Relaxed structures: F-43m ZnSe(110) on Immm K2PtS2(011)

6 cells of ZnSe(110) on 6 of K2PtS2(011), with [001] along [100]; the film is strained by −2.5% and −4.1% in the plane and +2.8% along its normal. The learned potential PET-MAD placed the film on the substrate, for up to three pairs of terminations. DFT then relaxed up to 6 Å on each side of the interface, with the rest of the substrate held and the rest of the film rigid, and the same atoms of each slab alone.

The interface (48 K, 24 Pt, 48 S, 60 Se and 60 Zn atoms), relaxed in r2SCAN+rVV10:
240
Lattice="-10.8304 0 0 0 -11.6803 0 0 0 56" pbc="T T F"
K -7.221 -10.392 7.174
K -3.611 -10.392 7.174
K -0.001 -10.392 7.174
K -9.026 -4.552 7.174
K -5.416 -4.552 7.174
K -1.806 -4.552 7.174
S -9.029 -7.822 7.54
S -5.419 -7.822 7.54
S -1.809 -7.822 7.54
S -7.224 -1.982 7.54
S -3.614 -1.982 7.54
S -0.004 -1.982 7.54
Pt -7.226 -6.94 8.785
Pt -3.615 -6.94 8.785
Pt -0.005 -6.94 8.785
Pt -9.031 -1.1 8.785
Pt -5.42 -1.1 8.785
Pt -1.81 -1.1 8.785
S -9.029 -6.007 10.01
S -5.419 -6.007 10.01
S -1.809 -6.007 10.01
S -7.224 -0.167 10.01
S -3.614 -0.167 10.01
S -0.004 -0.167 10.01
K -9.026 -9.204 10.542
K -5.416 -9.204 10.542
K -1.806 -9.204 10.542
K -7.221 -3.364 10.542
K -3.611 -3.364 10.542
K -0.001 -3.364 10.542
K -7.22 -6.247 12.662
K -3.61 -6.247 12.662
K 0 -6.247 12.662
K -9.025 -0.407 12.662
K -5.415 -0.407 12.662
K -1.805 -0.407 12.662
S -7.22 -9.456 13.168
S -3.61 -9.456 13.168
S 0 -9.456 13.168
S -9.025 -3.615 13.168
S -5.415 -3.615 13.168
S -1.805 -3.615 13.168
Pt -9.025 -8.528 14.392
Pt -5.415 -8.528 14.392
Pt -1.805 -8.528 14.392
Pt -7.22 -2.688 14.392
Pt -3.61 -2.688 14.392
Pt 0 -2.688 14.392
S -7.22 -7.6 15.615
S -3.61 -7.6 15.615
S 0 -7.6 15.615
S -9.025 -1.76 15.615
S -5.415 -1.76 15.615
S -1.805 -1.76 15.615
K -7.22 -10.809 16.121
K -3.61 -10.809 16.121
K 0 -10.809 16.121
K -9.025 -4.969 16.121
K -5.415 -4.969 16.121
K -1.805 -4.969 16.121
K -9.025 -7.823 18.285
K -5.415 -7.823 18.285
K -1.805 -7.823 18.285
K -7.22 -1.983 18.285
K -3.61 -1.983 18.285
K 0 -1.983 18.285
S -9.025 -11.032 18.791
S -5.415 -11.032 18.791
S -1.805 -11.032 18.791
S -7.22 -5.192 18.791
S -3.61 -5.192 18.791
S 0 -5.192 18.791
Pt -7.22 -10.104 20.015
Pt -3.61 -10.104 20.015
Pt 0 -10.104 20.015
Pt -9.025 -4.264 20.015
Pt -5.415 -4.264 20.015
Pt -1.805 -4.264 20.015
S -9.025 -9.176 21.239
S -5.415 -9.176 21.239
S -1.805 -9.176 21.239
S -7.22 -3.336 21.239
S -3.61 -3.336 21.239
S 0 -3.336 21.239
K -7.22 -6.545 21.745
K -3.61 -6.545 21.745
K 0 -6.545 21.745
K -9.025 -0.705 21.745
K -5.415 -0.705 21.745
K -1.805 -0.705 21.745
K -7.216 -9.398 23.842
K -3.627 -9.456 23.875
K -10.814 -9.41 23.893
K -9.039 -3.596 23.898
K -5.406 -3.624 23.913
K -1.803 -3.589 23.909
S -7.221 -0.961 24.267
S -0.028 -0.988 24.347
S -1.861 -6.717 24.422
S -3.595 -1.032 24.387
S -5.432 -6.76 24.549
S -8.945 -6.733 24.485
Pt -9.03 -0.019 25.494
Pt -5.42 -0.039 25.517
Pt -1.809 -0.052 25.595
Pt -10.826 -5.856 25.654
Pt -7.226 -5.858 25.836
Pt -3.594 -5.876 25.788
S -7.231 -10.735 26.655
S -3.649 -10.855 26.814
S -10.796 -10.824 26.791
S -1.761 -4.96 26.913
S -9.088 -4.979 26.994
K -1.82 -8.366 27.106
K -7.27 -2.27 27.09
S -5.382 -5.006 27.156
K -5.405 -8.346 27.282
K -10.801 -2.338 27.268
K -9.055 -8.247 27.41
K -3.564 -2.309 27.403
Zn -5.848 -5.27 29.478
Se -7.178 -11.13 30.046
Se -1.701 -11.095 30.034
Se -7.132 -7.285 29.961
Se -1.653 -7.232 30.045
Se -7.165 -3.299 30.041
Se -1.652 -3.238 30.053
Zn -0.465 -5.239 30.456
Zn -6.012 -9.218 30.748
Zn -6.016 -1.366 30.748
Zn -0.545 -9.188 30.773
Zn -0.543 -1.296 30.823
Se -4.431 -5.267 31.954
Zn -8.195 -7.164 32.137
Zn -2.907 -7.101 32.143
Zn -8.235 -11.115 32.217
Zn -2.851 -11.101 32.163
Se -9.695 -5.279 32.236
Zn -8.213 -3.387 32.201
Zn -2.913 -3.425 32.152
Se -9.624 -9.139 32.339
Se -4.247 -9.137 32.301
Se -4.246 -1.389 32.301
Se -9.624 -1.401 32.375
Se -1.616 -7.2 34.245
Zn -5.477 -5.273 34.177
Se -1.614 -3.348 34.247
Se -6.971 -11.104 34.303
Se -1.583 -11.106 34.271
Zn -5.585 -9.139 34.328
Zn -0.187 -9.141 34.331
Se -6.976 -7.182 34.262
Zn -0.167 -5.277 34.304
Se -6.961 -3.353 34.288
Zn -5.584 -1.385 34.326
Zn -0.203 -1.397 34.347
Zn -8.277 -11.109 36.34
Zn -2.862 -11.109 36.34
Se -9.683 -9.162 36.34
Se -4.268 -9.162 36.34
Zn -8.277 -7.216 36.34
Zn -2.862 -7.216 36.34
Se -9.683 -5.268 36.34
Se -4.268 -5.268 36.34
Zn -8.277 -3.322 36.34
Zn -2.862 -3.322 36.34
Se -9.683 -1.375 36.34
Se -4.268 -1.375 36.34
Se -6.975 -11.108 38.392
Se -1.56 -11.108 38.392
Zn -5.57 -9.162 38.392
Zn -0.155 -9.162 38.392
Se -6.975 -7.215 38.392
Se -1.56 -7.215 38.392
Zn -5.57 -5.269 38.392
Zn -0.155 -5.269 38.392
Se -6.975 -3.322 38.392
Se -1.56 -3.322 38.392
Zn -5.57 -1.375 38.392
Zn -0.155 -1.375 38.392
Zn -8.277 -11.109 40.444
Zn -2.862 -11.109 40.444
Se -9.683 -9.162 40.444
Se -4.268 -9.162 40.444
Zn -8.277 -7.216 40.444
Zn -2.862 -7.216 40.444
Se -9.683 -5.268 40.444
Se -4.268 -5.268 40.444
Zn -8.277 -3.322 40.444
Zn -2.862 -3.322 40.444
Se -9.683 -1.375 40.444
Se -4.268 -1.375 40.444
Se -6.975 -11.108 42.496
Se -1.56 -11.108 42.496
Zn -5.57 -9.162 42.496
Zn -0.155 -9.162 42.496
Se -6.975 -7.215 42.496
Se -1.56 -7.215 42.496
Zn -5.57 -5.269 42.496
Zn -0.155 -5.269 42.496
Se -6.975 -3.322 42.496
Se -1.56 -3.322 42.496
Zn -5.57 -1.375 42.496
Zn -0.155 -1.375 42.496
Zn -8.301 -11.107 44.511
Zn -2.886 -11.107 44.511
Zn -8.301 -7.213 44.511
Zn -2.886 -7.213 44.511
Zn -8.301 -3.32 44.511
Zn -2.886 -3.32 44.511
Se -9.714 -9.16 44.577
Se -4.299 -9.16 44.577
Se -9.714 -5.266 44.577
Se -4.299 -5.266 44.577
Se -9.714 -1.373 44.577
Se -4.299 -1.373 44.577
Se -6.986 -11.105 46.558
Se -1.571 -11.105 46.558
Se -6.986 -7.212 46.558
Se -1.571 -7.212 46.558
Se -6.986 -3.318 46.558
Se -1.571 -3.318 46.558
Zn -5.56 -9.158 46.697
Zn -0.145 -9.158 46.697
Zn -5.56 -5.264 46.697
Zn -0.145 -5.264 46.697
Zn -5.56 -1.371 46.697
Zn -0.145 -1.371 46.697
Zn -8.714 -11.103 48.186
Zn -3.299 -11.103 48.186
Zn -8.714 -7.21 48.186
Zn -3.299 -7.21 48.186
Zn -8.714 -3.316 48.186
Zn -3.299 -3.316 48.186
Se -9.852 -9.157 48.851
Se -4.437 -9.157 48.851
Se -9.852 -5.263 48.851
Se -4.437 -5.263 48.851
Se -9.852 -1.37 48.851
Se -4.437 -1.37 48.851

The strained slab of F-43m ZnSe(110) alone (60 Se and 60 Zn atoms), relaxed in r2SCAN+rVV10:
120
Lattice="-10.8304 0 0 0 -11.6803 0 0 0 32" pbc="T T F"
Se -7.134 -11.113 6.569
Se -1.719 -11.112 6.57
Se -7.134 -7.218 6.569
Se -1.721 -7.219 6.569
Se -7.135 -3.326 6.569
Se -1.719 -3.327 6.57
Zn -5.993 -9.165 7.232
Zn -0.578 -9.165 7.232
Zn -5.992 -5.271 7.232
Zn -0.578 -5.273 7.233
Zn -5.993 -1.379 7.232
Zn -0.578 -1.379 7.232
Zn -8.26 -11.113 8.719
Zn -2.845 -11.113 8.719
Zn -8.26 -7.219 8.719
Zn -2.845 -7.219 8.719
Zn -8.26 -3.326 8.719
Zn -2.845 -3.326 8.719
Se -9.685 -9.166 8.862
Se -4.27 -9.166 8.862
Se -9.686 -5.272 8.862
Se -4.271 -5.273 8.862
Se -9.686 -1.38 8.862
Se -4.27 -1.379 8.862
Se -7.006 -11.115 10.844
Se -1.59 -11.115 10.844
Se -7.006 -7.221 10.844
Se -1.591 -7.222 10.844
Se -7.006 -3.328 10.844
Se -1.591 -3.328 10.844
Zn -5.591 -9.168 10.902
Zn -0.176 -9.168 10.902
Zn -5.592 -5.275 10.902
Zn -0.177 -5.275 10.902
Zn -5.592 -1.382 10.902
Zn -0.176 -1.382 10.902
Zn -8.281 -11.118 12.919
Zn -2.865 -11.118 12.919
Se -9.686 -9.171 12.92
Se -4.271 -9.171 12.92
Zn -8.281 -7.225 12.919
Zn -2.865 -7.225 12.919
Se -9.686 -5.277 12.92
Se -4.271 -5.277 12.92
Zn -8.281 -3.331 12.919
Zn -2.865 -3.331 12.919
Se -9.686 -1.384 12.92
Se -4.271 -1.384 12.92
Se -6.979 -11.117 14.972
Se -1.563 -11.117 14.972
Zn -5.573 -9.171 14.972
Zn -0.158 -9.171 14.972
Se -6.979 -7.224 14.972
Se -1.563 -7.224 14.972
Zn -5.573 -5.278 14.972
Zn -0.158 -5.278 14.972
Se -6.979 -3.33 14.972
Se -1.563 -3.33 14.972
Zn -5.573 -1.384 14.972
Zn -0.158 -1.384 14.972
Zn -8.281 -11.118 17.024
Zn -2.865 -11.118 17.024
Se -9.686 -9.171 17.024
Se -4.271 -9.171 17.024
Zn -8.281 -7.225 17.024
Zn -2.865 -7.225 17.024
Se -9.686 -5.277 17.024
Se -4.271 -5.277 17.024
Zn -8.281 -3.331 17.024
Zn -2.865 -3.331 17.024
Se -9.686 -1.384 17.024
Se -4.271 -1.384 17.024
Se -6.979 -11.117 19.076
Se -1.563 -11.117 19.076
Zn -5.573 -9.171 19.076
Zn -0.158 -9.171 19.076
Se -6.979 -7.224 19.076
Se -1.563 -7.224 19.076
Zn -5.573 -5.278 19.076
Zn -0.158 -5.278 19.076
Se -6.979 -3.33 19.076
Se -1.563 -3.33 19.076
Zn -5.573 -1.384 19.076
Zn -0.158 -1.384 19.076
Zn -8.304 -11.115 21.092
Zn -2.889 -11.115 21.092
Zn -8.304 -7.222 21.092
Zn -2.889 -7.222 21.092
Zn -8.304 -3.328 21.092
Zn -2.889 -3.328 21.092
Se -9.717 -9.169 21.157
Se -4.302 -9.169 21.157
Se -9.717 -5.275 21.157
Se -4.302 -5.275 21.157
Se -9.717 -1.382 21.157
Se -4.302 -1.382 21.157
Se -6.989 -11.114 23.138
Se -1.574 -11.114 23.138
Se -6.989 -7.221 23.138
Se -1.574 -7.221 23.138
Se -6.989 -3.327 23.138
Se -1.574 -3.327 23.138
Zn -5.563 -9.167 23.277
Zn -0.148 -9.167 23.277
Zn -5.563 -5.273 23.277
Zn -0.148 -5.273 23.277
Zn -5.563 -1.38 23.277
Zn -0.148 -1.38 23.277
Zn -8.717 -11.112 24.766
Zn -3.302 -11.112 24.766
Zn -8.717 -7.219 24.766
Zn -3.302 -7.219 24.766
Zn -8.717 -3.325 24.766
Zn -3.302 -3.325 24.766
Se -9.856 -9.166 25.431
Se -4.441 -9.166 25.431
Se -9.856 -5.272 25.431
Se -4.441 -5.272 25.431
Se -9.856 -1.379 25.431
Se -4.441 -1.379 25.431
